Relaxed structures from a DFT study of WSi2 (I4/mmm); C11b structure, in shear on (001) along [100]

They can include metastable forms, forms that only their symmetry keeps from distorting, and reference structures, such as a clean host or a free molecule. Many lattices were held, and may come from another functional.

The crystal (WSi2), relaxed in r2SCAN with its shear strain held at 1.4% and its other strains free:
{"group": "C2/m", "cell": {"a": 8.394, "b": 3.211, "c": 3.211, "beta": 111.68}, "sites": [["Si", "4i", 0.1651, 0.5, 0.6645], ["W", "2a", 0, 0, 0]]}

The crystal (WSi2), relaxed in r2SCAN with its shear strain held at 3.5% and its other strains free:
{"group": "C2/m", "cell": {"a": 8.337, "b": 3.212, "c": 3.211, "beta": 110.63}, "sites": [["Si", "4i", 0.1651, 0.5, 0.6636], ["W", "2a", 0, 0, 0]]}

The crystal (WSi2), relaxed in r2SCAN with its shear strain held at 7% and its other strains free:
{"group": "C2/m", "cell": {"a": 8.254, "b": 3.217, "c": 3.21, "beta": 108.83}, "sites": [["Si", "4i", 0.1651, 0.5, 0.6618], ["W", "2a", 0, 0, 0]]}

The crystal (WSi2), relaxed in r2SCAN with its shear strain held at 10.5% and its other strains free:
{"group": "C2/m", "cell": {"a": 8.185, "b": 3.224, "c": 3.211, "beta": 106.99}, "sites": [["Si", "4i", 0.165, 0.5, 0.6602], ["W", "2a", 0, 0, 0]]}

The crystal (WSi2), relaxed in r2SCAN with its shear strain held at 14% and its other strains free:
{"group": "C2/m", "cell": {"a": 8.14, "b": 3.234, "c": 3.208, "beta": 105.07}, "sites": [["Si", "4i", 0.1651, 0.5, 0.6589], ["W", "2a", 0, 0, 0]]}

The crystal (WSi2), relaxed in r2SCAN with its shear strain held at 17.5% and its other strains free:
{"group": "C2/m", "cell": {"a": 8.11, "b": 3.247, "c": 3.204, "beta": 103.1}, "sites": [["Si", "4i", 0.1651, 0.5, 0.6571], ["W", "2a", 0, 0, 0]]}

The crystal (WSi2), relaxed in r2SCAN with its shear strain held at 21% and its other strains free:
{"group": "C2/m", "cell": {"a": 8.105, "b": 3.262, "c": 3.198, "beta": 101.1}, "sites": [["Si", "4i", 0.165, 0.5, 0.6548], ["W", "2a", 0, 0, 0]]}

The crystal (WSi2), relaxed in r2SCAN with its shear strain held at 28% and its other strains free:
{"group": "C2/m", "cell": {"a": 8.321, "b": 3.249, "c": 3.192, "beta": 96.96}, "sites": [["Si", "4i", 0.1553, 0.5, 0.6062], ["W", "2a", 0, 0, 0]]}

The crystal (WSi2), relaxed in r2SCAN with its shear strain held at 26.25% and its other strains free:
{"group": "C2/m", "cell": {"a": 8.189, "b": 3.268, "c": 3.194, "beta": 98.05}, "sites": [["Si", "4i", 0.1599, 0.5, 0.6294], ["W", "2a", 0, 0, 0]]}

The crystal (WSi2), relaxed in r2SCAN with its shear strain held at 24.5% and its other strains free:
{"group": "C2/m", "cell": {"a": 8.136, "b": 3.271, "c": 3.195, "beta": 99.08}, "sites": [["Si", "4i", 0.1627, 0.5, 0.6432], ["W", "2a", 0, 0, 0]]}

The crystal (WSi2), relaxed in PBEsol with its shear strain held at 1.4% and its other strains free:
{"group": "C2/m", "cell": {"a": 8.407, "b": 3.204, "c": 3.204, "beta": 111.6}, "sites": [["Si", "4i", 0.1654, 0.5, 0.6649], ["W", "2a", 0, 0, 0]]}

The crystal (WSi2), relaxed in PBEsol with its shear strain held at 3.5% and its other strains free:
{"group": "C2/m", "cell": {"a": 8.35, "b": 3.205, "c": 3.204, "beta": 110.54}, "sites": [["Si", "4i", 0.1654, 0.5, 0.664], ["W", "2a", 0, 0, 0]]}

The crystal (WSi2), relaxed in PBEsol with its shear strain held at 7% and its other strains free:
{"group": "C2/m", "cell": {"a": 8.269, "b": 3.21, "c": 3.202, "beta": 108.73}, "sites": [["Si", "4i", 0.1655, 0.5, 0.6626], ["W", "2a", 0, 0, 0]]}

The crystal (WSi2), relaxed in PBEsol with its shear strain held at 10.5% and its other strains free:
{"group": "C2/m", "cell": {"a": 8.205, "b": 3.217, "c": 3.201, "beta": 106.86}, "sites": [["Si", "4i", 0.1656, 0.5, 0.6615], ["W", "2a", 0, 0, 0]]}

The crystal (WSi2), relaxed in PBEsol with its shear strain held at 14% and its other strains free:
{"group": "C2/m", "cell": {"a": 8.156, "b": 3.229, "c": 3.198, "beta": 104.95}, "sites": [["Si", "4i", 0.1657, 0.5, 0.6605], ["W", "2a", 0, 0, 0]]}

The crystal (WSi2), relaxed in PBEsol with its shear strain held at 17.5% and its other strains free:
{"group": "C2/m", "cell": {"a": 8.126, "b": 3.242, "c": 3.195, "beta": 102.99}, "sites": [["Si", "4i", 0.1659, 0.5, 0.6593], ["W", "2a", 0, 0, 0]]}

The crystal (WSi2), relaxed in PBEsol with its shear strain held at 21% and its other strains free:
{"group": "C2/m", "cell": {"a": 8.118, "b": 3.258, "c": 3.188, "beta": 100.98}, "sites": [["Si", "4i", 0.1659, 0.5, 0.6577], ["W", "2a", 0, 0, 0]]}

The crystal (WSi2), relaxed in PBEsol with its shear strain held at 24.5% and its other strains free:
{"group": "C2/m", "cell": {"a": 8.135, "b": 3.274, "c": 3.179, "beta": 98.94}, "sites": [["Si", "4i", 0.1646, 0.5, 0.6498], ["W", "2a", 0, 0, 0]]}

The crystal (WSi2), relaxed in PBEsol with its shear strain held at 28% and its other strains free:
{"group": "C2/m", "cell": {"a": 8.27, "b": 3.273, "c": 3.163, "beta": 96.77}, "sites": [["Si", "4i", 0.1583, 0.5, 0.6188], ["W", "2a", 0, 0, 0]]}

The crystal (WSi2), relaxed in PBEsol with its shear strain held at 27.12% and its other strains free:
{"group": "C2/m", "cell": {"a": 8.199, "b": 3.28, "c": 3.17, "beta": 97.36}, "sites": [["Si", "4i", 0.1612, 0.5, 0.6333], ["W", "2a", 0, 0, 0]]}

The crystal (WSi2), relaxed in PBEsol with its shear strain held at 26.25% and its other strains free:
{"group": "C2/m", "cell": {"a": 8.179, "b": 3.277, "c": 3.174, "beta": 97.88}, "sites": [["Si", "4i", 0.1624, 0.5, 0.6393], ["W", "2a", 0, 0, 0]]}

The crystal (WSi2), relaxed in PBEsol with its shear strain held at 25.47% and its other strains free:
{"group": "C2/m", "cell": {"a": 8.156, "b": 3.276, "c": 3.177, "beta": 98.36}, "sites": [["Si", "4i", 0.1636, 0.5, 0.6452], ["W", "2a", 0, 0, 0]]}

The crystal (WSi2), relaxed in RPBE with its shear strain held at 1.4% and its other strains free:
{"group": "C2/m", "cell": {"a": 8.489, "b": 3.241, "c": 3.241, "beta": 111.64}, "sites": [["Si", "4i", 0.1655, 0.5, 0.6649], ["W", "2a", 0, 0, 0]]}

The crystal (WSi2), relaxed in RPBE with its shear strain held at 3.5% and its other strains free:
{"group": "C2/m", "cell": {"a": 8.431, "b": 3.243, "c": 3.241, "beta": 110.59}, "sites": [["Si", "4i", 0.1655, 0.5, 0.664], ["W", "2a", 0, 0, 0]]}

The crystal (WSi2), relaxed in RPBE with its shear strain held at 7% and its other strains free:
{"group": "C2/m", "cell": {"a": 8.35, "b": 3.247, "c": 3.24, "beta": 108.78}, "sites": [["Si", "4i", 0.1655, 0.5, 0.6627], ["W", "2a", 0, 0, 0]]}

The crystal (WSi2), relaxed in RPBE with its shear strain held at 10.5% and its other strains free:
{"group": "C2/m", "cell": {"a": 8.288, "b": 3.254, "c": 3.239, "beta": 106.91}, "sites": [["Si", "4i", 0.1657, 0.5, 0.6616], ["W", "2a", 0, 0, 0]]}

The crystal (WSi2), relaxed in RPBE with its shear strain held at 14% and its other strains free:
{"group": "C2/m", "cell": {"a": 8.239, "b": 3.264, "c": 3.238, "beta": 105.01}, "sites": [["Si", "4i", 0.1659, 0.5, 0.6607], ["W", "2a", 0, 0, 0]]}

The crystal (WSi2), relaxed in RPBE with its shear strain held at 17.5% and its other strains free:
{"group": "C2/m", "cell": {"a": 8.212, "b": 3.275, "c": 3.237, "beta": 103.07}, "sites": [["Si", "4i", 0.1661, 0.5, 0.6595], ["W", "2a", 0, 0, 0]]}

The crystal (WSi2), relaxed in RPBE with its shear strain held at 21% and its other strains free:
{"group": "C2/m", "cell": {"a": 8.203, "b": 3.291, "c": 3.232, "beta": 101.07}, "sites": [["Si", "4i", 0.1661, 0.5, 0.6579], ["W", "2a", 0, 0, 0]]}

The crystal (WSi2), relaxed in RPBE with its shear strain held at 28% and its other strains free:
{"group": "C2/m", "cell": {"a": 8.386, "b": 3.293, "c": 3.217, "beta": 96.9}, "sites": [["Si", "4i", 0.1574, 0.5, 0.6151], ["W", "2a", 0, 0, 0]]}

The crystal (WSi2), relaxed in RPBE with its shear strain held at 26.25% and its other strains free:
{"group": "C2/m", "cell": {"a": 8.264, "b": 3.306, "c": 3.225, "beta": 98.02}, "sites": [["Si", "4i", 0.1624, 0.5, 0.6393], ["W", "2a", 0, 0, 0]]}

The crystal (WSi2), relaxed in RPBE with its shear strain held at 24.5% and its other strains free:
{"group": "C2/m", "cell": {"a": 8.234, "b": 3.302, "c": 3.228, "beta": 99.05}, "sites": [["Si", "4i", 0.1642, 0.5, 0.6481], ["W", "2a", 0, 0, 0]]}

The crystal (WSi2), relaxed in RPBE with its shear strain held at 27.12% and its other strains free:
{"group": "C2/m", "cell": {"a": 8.309, "b": 3.304, "c": 3.22, "beta": 97.47}, "sites": [["Si", "4i", 0.1605, 0.5, 0.63], ["W", "2a", 0, 0, 0]]}

The crystal (WSi2), relaxed in RPBE with its shear strain held at 25.42% and its other strains free:
{"group": "C2/m", "cell": {"a": 8.253, "b": 3.304, "c": 3.226, "beta": 98.5}, "sites": [["Si", "4i", 0.1633, 0.5, 0.6437], ["W", "2a", 0, 0, 0]]}
